Relaxed structures from a DFT study of the reaction Si-H* + AlMe3 → Si-AlMe2* + CH4 (ligand exchange on a hydrogen-ended surface) on Si0.5Ge0.5(100)-(2×1), with one H on each dimer atom

They can include metastable forms and reference structures, such as a clean host or a free molecule. Learned potentials proposed many of the starting structures, and made any amorphous part.

A slab (AlC3Ge28H33Si28), relaxed in r2SCAN+rVV10 with the first 32 atoms held:
93
Lattice="11.0667 0 0 0 11.0667 0 0 0 27.5" pbc="T T F"
H 3.598 0.842 6.015
H 9.121 0.841 6.005
H 4.704 1.916 6.021
H 10.257 1.954 6.036
H 0.807 3.582 6.037
H 6.372 3.599 6.016
H 1.93 4.685 6.029
H 7.483 4.721 6.046
H 9.133 6.326 6.044
H 3.584 6.371 6
H 4.724 7.489 6.036
H 10.237 7.505 6.044
H 0.831 9.102 6.049
H 6.342 9.119 6.042
H 1.928 10.234 6.016
H 7.467 10.225 6.018
Ge 2.767 0 6.959
Ge 8.3 0 6.959
Si 0 2.767 6.959
Ge 5.533 2.767 6.959
Ge 2.767 5.533 6.959
Si 8.3 5.533 6.959
Si 0 8.3 6.959
Si 5.533 8.3 6.959
Si 1.383 1.383 8.343
Ge 6.917 1.383 8.343
Si 4.15 4.15 8.343
Ge 9.683 4.15 8.343
Si 1.383 6.917 8.343
Si 6.917 6.917 8.343
Ge 4.15 9.683 8.343
Ge 9.683 9.683 8.343
Si 2.725 2.808 9.674
Si 0.05 5.513 9.702
Ge 5.533 5.534 9.722
Ge 2.755 8.277 9.742
Si 8.257 8.303 9.687
Si 5.549 11.047 9.714
Ge -0.001 0.045 9.76
Ge 8.332 2.741 9.788
Ge 4.117 1.383 10.984
Ge 9.665 6.901 10.983
Si 1.371 4.131 11.134
Si 6.933 4.165 11.062
Si 1.397 9.701 11.056
Si 9.716 1.397 11.228
Ge 4.164 6.919 11.224
Ge 6.902 9.663 11.168
Ge 5.533 2.775 12.364
Si 8.282 5.545 12.358
Ge 11.053 8.323 12.359
Si 2.771 11.054 12.357
Si 0.042 2.766 12.572
Ge 2.727 5.499 12.62
Si 5.532 8.308 12.649
Ge 8.338 11.052 12.627
Si 1.459 1.289 13.814
Ge 9.646 4.241 13.842
Si 6.999 6.851 13.85
Ge 6.825 1.424 13.921
Ge 1.283 6.994 13.932
Si 9.777 9.605 13.903
Si 4.076 9.776 13.85
Ge 4.209 4.065 13.953
Si 4.998 0.454 15.118
Ge 7.805 3.294 15.138
Si 6.098 5.037 15.052
Si 10.53 6.046 15.139
Ge 8.812 7.781 15.128
Ge 2.246 8.892 15.127
Si 0.496 10.603 15.06
Ge 3.256 2.163 15.151
H 2.812 5.829 16.301
H 5.333 8.323 16.446
H 5.358 0.059 16.509
H 5.846 5.384 16.501
H 10.86 5.641 16.534
H 0.148 11.018 16.451
H 2.823 2.493 16.585
H 8.18 2.986 16.596
H 8.4 8.157 16.556
H 2.613 8.572 16.579
C 2.981 5.703 17.377
C 5.367 8.104 17.52
H 2.776 4.656 17.616
H 2.208 6.301 17.873
Al 4.777 6.276 17.937
H 6.387 8.305 17.858
H 4.72 8.849 17.997
H 5.567 4.156 19.188
C 5.738 5.231 19.288
H 6.818 5.399 19.26
H 5.407 5.507 20.296

A slab (AlC3Ge28H33Si28), relaxed in r2SCAN+rVV10 with the first 32 atoms held:
93
Lattice="11.0667 0 0 0 11.0667 0 0 0 27.5" pbc="T T F"
H 3.598 0.842 6.015
H 9.121 0.841 6.005
H 4.704 1.916 6.021
H 10.257 1.954 6.036
H 0.807 3.582 6.037
H 6.372 3.599 6.016
H 1.93 4.685 6.029
H 7.483 4.721 6.046
H 9.133 6.326 6.044
H 3.584 6.371 6
H 4.724 7.489 6.036
H 10.237 7.505 6.044
H 0.831 9.102 6.049
H 6.342 9.119 6.042
H 1.928 10.234 6.016
H 7.467 10.225 6.018
Ge 2.767 0 6.959
Ge 8.3 0 6.959
Si 0 2.767 6.959
Ge 5.533 2.767 6.959
Ge 2.767 5.533 6.959
Si 8.3 5.533 6.959
Si 0 8.3 6.959
Si 5.533 8.3 6.959
Si 1.383 1.383 8.343
Ge 6.917 1.383 8.343
Si 4.15 4.15 8.343
Ge 9.683 4.15 8.343
Si 1.383 6.917 8.343
Si 6.917 6.917 8.343
Ge 4.15 9.683 8.343
Ge 9.683 9.683 8.343
Si 2.726 2.808 9.675
Si 0.051 5.514 9.703
Ge 5.53 5.534 9.719
Ge 2.753 8.276 9.742
Si 8.259 8.305 9.688
Si 5.55 11.048 9.715
Ge 11.065 0.043 9.759
Ge 8.332 2.739 9.786
Ge 4.121 1.387 10.986
Ge 9.667 6.902 10.987
Si 1.371 4.131 11.136
Si 6.926 4.16 11.055
Si 1.395 9.699 11.056
Si 9.715 1.393 11.226
Ge 4.162 6.917 11.222
Ge 6.907 9.667 11.171
Si 8.27 5.545 12.343
Si 2.769 11.057 12.349
Ge 5.533 2.778 12.374
Ge 11.053 8.325 12.371
Si 0.041 2.758 12.568
Ge 2.736 5.488 12.625
Si 5.536 8.304 12.638
Ge 8.342 11.058 12.641
Si 1.461 1.286 13.815
Ge 9.62 4.223 13.819
Si 6.984 6.833 13.84
Si 4.083 9.778 13.828
Ge 6.833 1.44 13.938
Ge 1.307 7 13.938
Si 9.784 9.611 13.922
Ge 4.228 4.075 13.969
Si 4.996 0.453 15.108
Ge 3.256 2.167 15.149
Si 6.071 5.078 15.127
Si 10.503 6.055 15.066
Ge 8.782 7.787 15.121
Ge 2.276 8.898 15.135
Si 0.512 10.603 15.078
Ge 7.785 3.328 15.165
H 2.722 5.823 16.393
H 5.342 0.03 16.497
H 5.745 5.497 16.519
H 10.778 5.537 16.461
H 0.171 11.031 16.466
H 2.817 2.476 16.586
H 8.229 3 16.6
H 8.369 8.123 16.559
H 2.696 8.569 16.572
H 0.093 8.39 17.309
C 2.591 5.65 17.467
H 2.907 4.622 17.664
H 3.308 6.312 17.965
Al 0.759 6.002 18.102
C 0.139 7.861 18.268
H 11.041 3.588 18.607
H 10.211 7.932 18.716
H 0.821 8.447 18.894
C 10.865 4.575 19.044
H 9.784 4.736 19.076
H 0.137 4.518 20.085

A slab (AlC3Ge28H33Si28), relaxed in r2SCAN+rVV10 with the first 32 atoms held:
93
Lattice="11.0667 0 0 0 11.0667 0 0 0 27.5" pbc="T T F"
H 3.598 0.842 6.015
H 9.121 0.841 6.005
H 4.704 1.916 6.021
H 10.257 1.954 6.036
H 0.807 3.582 6.037
H 6.372 3.599 6.016
H 1.93 4.685 6.029
H 7.483 4.721 6.046
H 9.133 6.326 6.044
H 3.584 6.371 6
H 4.724 7.489 6.036
H 10.237 7.505 6.044
H 0.831 9.102 6.049
H 6.342 9.119 6.042
H 1.928 10.234 6.016
H 7.467 10.225 6.018
Ge 2.767 0 6.959
Ge 8.3 0 6.959
Si 0 2.767 6.959
Ge 5.533 2.767 6.959
Ge 2.767 5.533 6.959
Si 8.3 5.533 6.959
Si 0 8.3 6.959
Si 5.533 8.3 6.959
Si 1.383 1.383 8.343
Ge 6.917 1.383 8.343
Si 4.15 4.15 8.343
Ge 9.683 4.15 8.343
Si 1.383 6.917 8.343
Si 6.917 6.917 8.343
Ge 4.15 9.683 8.343
Ge 9.683 9.683 8.343
Si 2.725 2.807 9.674
Si 0.05 5.513 9.704
Ge 5.533 5.534 9.719
Ge 2.754 8.278 9.742
Si 8.258 8.303 9.689
Si 5.55 11.046 9.715
Ge 11.064 0.046 9.759
Ge 8.333 2.741 9.787
Ge 4.118 1.384 10.984
Ge 9.665 6.9 10.989
Si 1.367 4.127 11.135
Si 6.931 4.162 11.057
Si 1.397 9.704 11.054
Si 9.715 1.397 11.229
Ge 4.165 6.92 11.221
Ge 6.908 9.666 11.172
Ge 5.535 2.773 12.363
Si 8.273 5.544 12.356
Ge 11.053 8.329 12.36
Si 2.768 11.059 12.355
Si 0.039 2.759 12.58
Ge 2.735 5.488 12.611
Si 5.537 8.306 12.644
Ge 8.341 11.059 12.639
Si 1.46 1.285 13.827
Ge 9.618 4.223 13.843
Si 4.081 9.779 13.836
Ge 6.827 1.439 13.933
Ge 4.227 4.072 13.946
Si 6.985 6.834 13.851
Ge 1.305 6.998 13.918
Si 9.787 9.612 13.915
Si 4.993 0.458 15.112
Si 6.058 5.073 15.123
Si 10.515 6.064 15.073
Ge 8.788 7.796 15.125
Ge 2.272 8.883 15.133
Si 0.513 10.593 15.084
Ge 3.257 2.18 15.152
Ge 7.771 3.32 15.171
H 10.923 5.586 16.447
H 5.349 0.04 16.499
H 5.699 5.484 16.51
H 0.166 11.01 16.474
H 2.829 2.526 16.585
H 8.194 2.965 16.603
H 8.379 8.157 16.557
H 2.692 8.532 16.565
H 8.148 5.637 17.465
H 10.837 8.403 17.638
H 0.383 3.508 18.317
H 1.734 4.643 18.405
Al 10.55 5.931 18.4
C 8.611 5.602 18.457
C 0.132 7.786 18.469
H 1.222 7.857 18.476
C 0.719 4.448 18.764
H 8.369 4.621 18.876
H 8.091 6.356 19.056
H 10.839 8.279 19.38
H 0.796 4.27 19.843

A slab (AlC3Ge28H33Si28), relaxed in r2SCAN+rVV10 with the first 32 atoms held:
93
Lattice="11.0667 0 0 0 11.0667 0 0 0 27.5" pbc="T T F"
H 3.598 0.842 6.015
H 9.121 0.841 6.006
H 4.704 1.916 6.021
H 10.257 1.954 6.036
H 0.807 3.582 6.037
H 6.372 3.599 6.017
H 1.93 4.685 6.029
H 7.483 4.721 6.046
H 9.133 6.326 6.044
H 3.584 6.371 6
H 4.724 7.488 6.036
H 10.237 7.505 6.044
H 0.831 9.102 6.049
H 6.342 9.119 6.042
H 1.928 10.234 6.017
H 7.467 10.225 6.018
Ge 2.767 0 6.959
Ge 8.3 0 6.959
Si 0 2.767 6.959
Ge 5.533 2.767 6.959
Ge 2.767 5.533 6.959
Si 8.3 5.533 6.959
Si 0 8.3 6.959
Si 5.533 8.3 6.959
Si 1.383 1.383 8.343
Ge 6.917 1.383 8.343
Si 4.15 4.15 8.343
Ge 9.683 4.15 8.343
Si 1.383 6.917 8.343
Si 6.917 6.917 8.343
Ge 4.15 9.683 8.343
Ge 9.683 9.683 8.343
Si 2.724 2.807 9.675
Si 0.05 5.512 9.703
Ge 5.533 5.533 9.72
Ge 2.753 8.277 9.741
Si 8.259 8.303 9.689
Si 5.549 11.047 9.714
Ge 11.065 0.045 9.76
Ge 8.334 2.741 9.786
Ge 4.116 1.384 10.984
Ge 9.666 6.898 10.988
Si 1.366 4.128 11.138
Si 6.934 4.163 11.057
Si 1.397 9.702 11.055
Si 9.72 1.401 11.228
Ge 4.16 6.916 11.219
Ge 6.906 9.667 11.168
Ge 5.535 2.776 12.359
Si 8.278 5.543 12.357
Ge 11.054 8.324 12.363
Si 2.766 11.058 12.356
Si 0.042 2.762 12.587
Ge 2.732 5.485 12.62
Si 5.532 8.304 12.633
Ge 8.343 11.064 12.628
Si 1.464 1.286 13.833
Si 6.978 6.837 13.836
Si 4.081 9.773 13.829
Ge 6.832 1.44 13.922
Ge 4.229 4.068 13.95
Ge 9.621 4.223 13.856
Ge 1.304 6.996 13.932
Si 9.783 9.619 13.903
Si 5.007 0.447 15.098
Ge 3.277 2.163 15.147
Si 6.058 5.081 15.115
Si 10.494 6.083 15.074
Ge 8.773 7.809 15.104
Ge 2.267 8.89 15.129
Si 0.506 10.594 15.078
Ge 7.76 3.325 15.164
H 2.697 5.262 16.293
H 0.172 2.767 16.408
H 5.363 0.03 16.486
H 5.721 5.498 16.506
H 10.753 5.75 16.526
H 8.381 8.147 16.549
H 0.156 10.991 16.472
H 2.881 2.487 16.589
H 8.155 2.977 16.605
H 2.671 8.562 16.572
C 2.538 5.363 17.373
C 0.136 2.974 17.484
H 2.75 6.402 17.637
H 10.181 2.779 17.82
H 3.309 4.746 17.848
Al 0.741 4.791 17.932
H 0.778 2.222 17.957
H 9.786 5.653 19.296
C 10.869 5.8 19.325
H 11.059 6.876 19.27
H 0.133 5.475 20.318

A slab (AlC2Ge28H29Si28), relaxed in r2SCAN+rVV10 with the first 32 atoms held:
88
Lattice="11.0667 0 0 0 11.0667 0 0 0 27.5" pbc="T T F"
H 3.598 0.842 6.015
H 9.121 0.841 6.005
H 4.704 1.916 6.021
H 10.257 1.954 6.036
H 0.807 3.582 6.037
H 6.372 3.599 6.017
H 1.93 4.685 6.029
H 7.483 4.721 6.046
H 9.133 6.326 6.044
H 3.584 6.371 6
H 4.724 7.489 6.036
H 10.237 7.505 6.044
H 0.831 9.102 6.049
H 6.342 9.119 6.042
H 1.928 10.234 6.017
H 7.467 10.225 6.018
Ge 2.767 0 6.959
Ge 8.3 0 6.959
Si 0 2.767 6.959
Ge 5.533 2.767 6.959
Ge 2.767 5.533 6.959
Si 8.3 5.533 6.959
Si 0 8.3 6.959
Si 5.533 8.3 6.959
Si 1.383 1.383 8.343
Ge 6.917 1.383 8.343
Si 4.15 4.15 8.343
Ge 9.683 4.15 8.343
Si 1.383 6.917 8.343
Si 6.917 6.917 8.343
Ge 4.15 9.683 8.343
Ge 9.683 9.683 8.343
Si 2.723 2.806 9.677
Si 0.05 5.512 9.702
Ge 5.533 5.535 9.72
Ge 2.754 8.278 9.739
Si 8.259 8.304 9.691
Si 5.551 11.045 9.713
Ge 11.064 0.046 9.761
Ge 8.332 2.741 9.784
Ge 4.118 1.378 10.982
Ge 9.667 6.899 10.986
Si 1.36 4.126 11.138
Si 6.934 4.164 11.056
Si 1.397 9.701 11.053
Si 9.713 1.401 11.23
Ge 4.162 6.923 11.22
Ge 6.908 9.672 11.174
Ge 5.537 2.771 12.353
Si 8.277 5.545 12.354
Ge 11.055 8.325 12.36
Si 2.768 11.054 12.356
Ge 8.341 0.004 12.645
Si 0.024 2.765 12.589
Ge 2.73 5.489 12.607
Si 5.542 8.305 12.64
Si 1.458 1.287 13.82
Si 6.98 6.823 13.838
Si 4.088 9.776 13.838
Ge 6.823 1.457 13.944
Ge 4.246 4.086 13.924
Ge 9.613 4.243 13.864
Ge 1.288 6.98 13.923
Si 9.784 9.609 13.91
Si 4.986 0.467 15.108
Ge 3.258 2.194 15.127
Si 10.521 6.056 15.131
Ge 8.793 7.783 15.106
Ge 2.27 8.87 15.118
Si 0.513 10.59 15.073
Ge 7.738 3.362 15.189
Si 6.012 5.133 15.182
H 5.331 0.062 16.504
H 10.858 5.665 16.531
H 8.395 8.158 16.541
H 0.175 10.995 16.47
H 2.823 2.517 16.565
H 8.166 2.998 16.622
H 2.674 8.52 16.565
H 2.553 5.263 16.984
H 5.794 8.593 16.98
Al 4.925 6.193 17.122
C 3.279 5.39 17.794
C 5.617 7.887 17.797
H 3.442 4.392 18.21
H 6.579 7.764 18.303
H 4.923 8.357 18.499
H 2.808 6.006 18.565

A slab (AlC2Ge28H29Si28), relaxed in r2SCAN+rVV10 with the first 32 atoms held:
88
Lattice="11.0667 0 0 0 11.0667 0 0 0 27.5" pbc="T T F"
H 3.598 0.842 6.015
H 9.121 0.841 6.005
H 4.704 1.916 6.021
H 10.257 1.954 6.036
H 0.807 3.582 6.037
H 6.372 3.599 6.017
H 1.93 4.685 6.029
H 7.483 4.721 6.046
H 9.133 6.326 6.044
H 3.584 6.371 6
H 4.724 7.489 6.036
H 10.237 7.505 6.044
H 0.831 9.102 6.049
H 6.342 9.119 6.042
H 1.928 10.234 6.017
H 7.467 10.225 6.018
Ge 2.767 0 6.959
Ge 8.3 0 6.959
Si 0 2.767 6.959
Ge 5.533 2.767 6.959
Ge 2.767 5.533 6.959
Si 8.3 5.533 6.959
Si 0 8.3 6.959
Si 5.533 8.3 6.959
Si 1.383 1.383 8.343
Ge 6.917 1.383 8.343
Si 4.15 4.15 8.343
Ge 9.683 4.15 8.343
Si 1.383 6.917 8.343
Si 6.917 6.917 8.343
Ge 4.15 9.683 8.343
Ge 9.683 9.683 8.343
Si 2.726 2.807 9.677
Si 0.051 5.509 9.701
Ge 5.533 5.534 9.721
Ge 2.753 8.28 9.74
Si 8.257 8.303 9.689
Si 5.55 11.046 9.715
Ge 11.064 0.046 9.76
Ge 8.333 2.74 9.785
Ge 4.119 1.383 10.987
Ge 9.665 6.895 10.981
Si 1.369 4.128 11.139
Si 6.934 4.162 11.058
Si 1.395 9.702 11.054
Si 9.714 1.399 11.229
Ge 4.162 6.923 11.22
Ge 6.904 9.667 11.172
Ge 5.539 2.774 12.364
Si 8.278 5.544 12.354
Ge 11.051 8.321 12.352
Si 2.765 11.058 12.357
Si 0.039 2.76 12.582
Ge 2.73 5.5 12.617
Si 5.531 8.309 12.646
Ge 8.343 11.056 12.636
Si 1.448 1.272 13.825
Ge 9.635 4.24 13.846
Si 6.99 6.841 13.843
Si 4.072 9.784 13.845
Ge 6.83 1.435 13.936
Ge 4.229 4.079 13.94
Ge 1.284 7 13.929
Si 9.802 9.616 13.897
Si 4.989 0.466 15.114
Ge 3.251 2.186 15.133
Si 6.066 5.079 15.112
Si 10.521 6.057 15.127
Ge 8.803 7.795 15.106
Ge 2.244 8.902 15.137
Si 0.469 10.622 15.136
Ge 7.78 3.327 15.155
H 5.333 0.054 16.508
H 5.723 5.487 16.507
H 10.857 5.657 16.527
H 8.378 8.152 16.539
H 2.842 2.542 16.571
H 8.199 2.993 16.6
H 2.662 8.534 16.573
H 8.175 11.035 16.761
Al 10.675 0.382 17.286
C 8.785 0.069 17.663
H 0.806 2.399 18.239
H 8.671 10.199 18.221
H 8.354 0.863 18.278
C 0.753 1.345 18.534
H 1.781 0.978 18.55
H 0.359 1.319 19.554

A slab (AlC2Ge28H29Si28), relaxed in r2SCAN+rVV10 with the first 32 atoms held:
88
Lattice="11.0667 0 0 0 11.0667 0 0 0 27.5" pbc="T T F"
H 3.598 0.842 6.015
H 9.121 0.841 6.005
H 4.704 1.916 6.021
H 10.257 1.954 6.036
H 0.807 3.582 6.037
H 6.372 3.599 6.017
H 1.93 4.685 6.029
H 7.483 4.721 6.046
H 9.133 6.326 6.044
H 3.584 6.371 6
H 4.724 7.489 6.036
H 10.237 7.505 6.044
H 0.831 9.102 6.049
H 6.342 9.119 6.042
H 1.928 10.234 6.017
H 7.467 10.225 6.018
Ge 2.767 0 6.959
Ge 8.3 0 6.959
Si 0 2.767 6.959
Ge 5.533 2.767 6.959
Ge 2.767 5.533 6.959
Si 8.3 5.533 6.959
Si 0 8.3 6.959
Si 5.533 8.3 6.959
Si 1.383 1.383 8.343
Ge 6.917 1.383 8.343
Si 4.15 4.15 8.343
Ge 9.683 4.15 8.343
Si 1.383 6.917 8.343
Si 6.917 6.917 8.343
Ge 4.15 9.683 8.343
Ge 9.683 9.683 8.343
Si 2.725 2.806 9.674
Si 0.051 5.512 9.703
Ge 5.534 5.533 9.721
Ge 2.755 8.278 9.741
Si 8.258 8.302 9.687
Si 5.55 11.046 9.715
Ge 11.063 0.05 9.759
Ge 8.332 2.741 9.788
Ge 4.119 1.384 10.985
Ge 9.664 6.9 10.984
Si 1.396 9.706 11.049
Si 1.369 4.125 11.135
Si 6.933 4.163 11.062
Si 9.714 1.399 11.232
Ge 4.164 6.918 11.223
Ge 6.907 9.664 11.17
Ge 11.052 8.331 12.349
Ge 5.534 2.775 12.367
Si 8.281 5.544 12.358
Si 2.771 11.053 12.353
Si 0.037 2.766 12.584
Ge 2.728 5.492 12.615
Si 5.541 8.301 12.643
Ge 8.341 11.055 12.637
Si 1.459 1.282 13.818
Si 6.993 6.832 13.849
Si 4.082 9.769 13.837
Ge 6.828 1.434 13.931
Ge 9.64 4.252 13.856
Ge 1.262 6.978 13.905
Si 9.782 9.6 13.91
Ge 4.224 4.076 13.953
Si 4.995 0.451 15.109
Ge 3.258 2.169 15.142
Si 6.068 5.071 15.118
Ge 8.813 7.765 15.121
Ge 2.261 8.857 15.107
Si 0.514 10.582 15.065
Ge 7.783 3.319 15.154
Si 10.554 6.034 15.197
H 5.345 0.04 16.501
H 5.728 5.482 16.513
H 8.369 8.163 16.541
H 0.173 10.994 16.461
H 2.827 2.495 16.582
H 8.185 2.969 16.599
H 2.653 8.52 16.558
H 2.746 5.292 16.801
Al 0.244 5.394 17.437
C 2.173 5.341 17.73
H 2.488 6.255 18.248
H 2.477 4.502 18.362
H 9.063 4.692 18.486
C 10.015 5.078 18.858
H 9.792 6.025 19.362
H 10.388 4.393 19.624

A slab (AlC2Ge28H29Si28), relaxed in r2SCAN+rVV10 with the first 32 atoms held:
88
Lattice="11.0667 0 0 0 11.0667 0 0 0 27.5" pbc="T T F"
H 3.598 0.842 6.015
H 9.121 0.841 6.006
H 4.704 1.916 6.021
H 10.257 1.954 6.036
H 0.807 3.582 6.037
H 6.372 3.599 6.017
H 1.93 4.685 6.029
H 7.483 4.721 6.046
H 9.133 6.326 6.044
H 3.584 6.371 6
H 4.724 7.488 6.036
H 10.237 7.505 6.044
H 0.831 9.102 6.049
H 6.342 9.119 6.042
H 1.928 10.234 6.017
H 7.467 10.225 6.018
Ge 2.767 0 6.959
Ge 8.3 0 6.959
Si 0 2.767 6.959
Ge 5.533 2.767 6.959
Ge 2.767 5.533 6.959
Si 8.3 5.533 6.959
Si 0 8.3 6.959
Si 5.533 8.3 6.959
Si 1.383 1.383 8.343
Ge 6.917 1.383 8.343
Si 4.15 4.15 8.343
Ge 9.683 4.15 8.343
Si 1.383 6.917 8.343
Si 6.917 6.917 8.343
Ge 4.15 9.683 8.343
Ge 9.683 9.683 8.343
Si 2.724 2.805 9.676
Si 0.052 5.512 9.702
Ge 5.533 5.534 9.721
Ge 2.753 8.279 9.741
Si 8.258 8.303 9.689
Si 5.55 11.045 9.714
Ge 11.064 0.046 9.761
Ge 8.332 2.741 9.786
Ge 4.117 1.379 10.984
Ge 9.667 6.898 10.983
Si 1.366 4.127 11.137
Si 6.934 4.163 11.058
Si 1.396 9.702 11.056
Si 9.713 1.4 11.23
Ge 4.162 6.922 11.221
Ge 6.905 9.667 11.172
Ge 5.537 2.771 12.358
Si 8.28 5.546 12.353
Ge 11.05 8.326 12.359
Si 2.768 11.055 12.359
Si 0.031 2.766 12.583
Ge 2.732 5.491 12.613
Si 5.539 8.305 12.644
Ge 8.338 11.063 12.638
Si 1.458 1.29 13.821
Si 6.982 6.824 13.837
Si 4.082 9.775 13.844
Ge 6.823 1.443 13.936
Ge 4.244 4.084 13.937
Ge 9.622 4.24 13.855
Ge 1.283 6.985 13.92
Si 9.78 9.61 13.91
Si 4.987 0.465 15.114
Ge 3.257 2.192 15.137
Si 10.519 6.055 15.128
Ge 8.79 7.783 15.108
Ge 2.259 8.875 15.119
Si 0.507 10.594 15.07
Ge 7.754 3.341 15.165
Si 6.045 5.115 15.169
H 5.339 0.058 16.508
H 10.862 5.661 16.528
H 8.375 8.149 16.544
H 0.165 11.002 16.465
H 2.823 2.525 16.575
H 8.183 2.978 16.6
H 2.644 8.529 16.569
H 5.514 8.406 16.923
Al 5.282 5.874 17.369
C 5.434 7.769 17.807
H 4.863 3.563 18.445
H 3.405 4.536 18.417
H 6.337 7.942 18.403
H 4.588 8.122 18.405
C 4.487 4.578 18.589
H 4.628 4.853 19.637

A slab (AlC2Ge28H29Si28), relaxed in r2SCAN+rVV10 with the first 32 atoms held:
88
Lattice="11.0667 0 0 0 11.0667 0 0 0 27.5" pbc="T T F"
H 3.598 0.842 6.015
H 9.121 0.841 6.005
H 4.704 1.916 6.021
H 10.257 1.954 6.036
H 0.807 3.582 6.037
H 6.372 3.599 6.017
H 1.93 4.685 6.029
H 7.483 4.721 6.046
H 9.133 6.326 6.044
H 3.584 6.371 6
H 4.724 7.489 6.036
H 10.237 7.505 6.044
H 0.831 9.102 6.049
H 6.342 9.119 6.042
H 1.928 10.234 6.017
H 7.467 10.225 6.018
Ge 2.767 0 6.959
Ge 8.3 0 6.959
Si 0 2.767 6.959
Ge 5.533 2.767 6.959
Ge 2.767 5.533 6.959
Si 8.3 5.533 6.959
Si 0 8.3 6.959
Si 5.533 8.3 6.959
Si 1.383 1.383 8.343
Ge 6.917 1.383 8.343
Si 4.15 4.15 8.343
Ge 9.683 4.15 8.343
Si 1.383 6.917 8.343
Si 6.917 6.917 8.343
Ge 4.15 9.683 8.343
Ge 9.683 9.683 8.343
Si 2.725 2.806 9.674
Si 0.051 5.512 9.703
Ge 5.534 5.533 9.721
Ge 2.755 8.278 9.741
Si 8.258 8.302 9.687
Si 5.55 11.046 9.715
Ge 11.063 0.05 9.759
Ge 8.332 2.741 9.788
Ge 4.119 1.384 10.985
Ge 9.664 6.9 10.985
Si 1.396 9.706 11.049
Si 1.369 4.125 11.135
Si 6.933 4.163 11.062
Si 9.714 1.399 11.232
Ge 4.164 6.918 11.222
Ge 6.907 9.664 11.17
Ge 5.534 2.776 12.367
Si 8.281 5.544 12.359
Ge 11.052 8.331 12.35
Si 2.771 11.054 12.354
Si 0.036 2.766 12.584
Ge 2.728 5.493 12.614
Si 5.541 8.302 12.643
Ge 8.341 11.054 12.637
Si 1.458 1.282 13.819
Si 6.993 6.832 13.849
Si 4.082 9.77 13.837
Ge 6.828 1.434 13.931
Ge 9.641 4.252 13.855
Ge 1.263 6.977 13.906
Si 9.783 9.6 13.911
Ge 4.224 4.077 13.952
Si 4.994 0.452 15.11
Ge 3.257 2.172 15.142
Si 6.068 5.071 15.118
Ge 8.815 7.764 15.122
Ge 2.262 8.857 15.107
Si 0.515 10.581 15.065
Ge 7.783 3.319 15.152
Si 10.556 6.031 15.198
H 5.344 0.041 16.502
H 5.728 5.481 16.513
H 8.371 8.16 16.542
H 0.174 10.99 16.462
H 2.825 2.501 16.582
H 8.186 2.968 16.597
H 2.655 8.521 16.558
H 2.755 5.315 16.841
Al 0.242 5.409 17.446
C 2.168 5.378 17.76
H 2.47 6.302 18.267
H 2.467 4.551 18.411
H 9.128 4.541 18.498
C 10 5.095 18.854
H 9.622 6.055 19.222
H 10.418 4.563 19.713
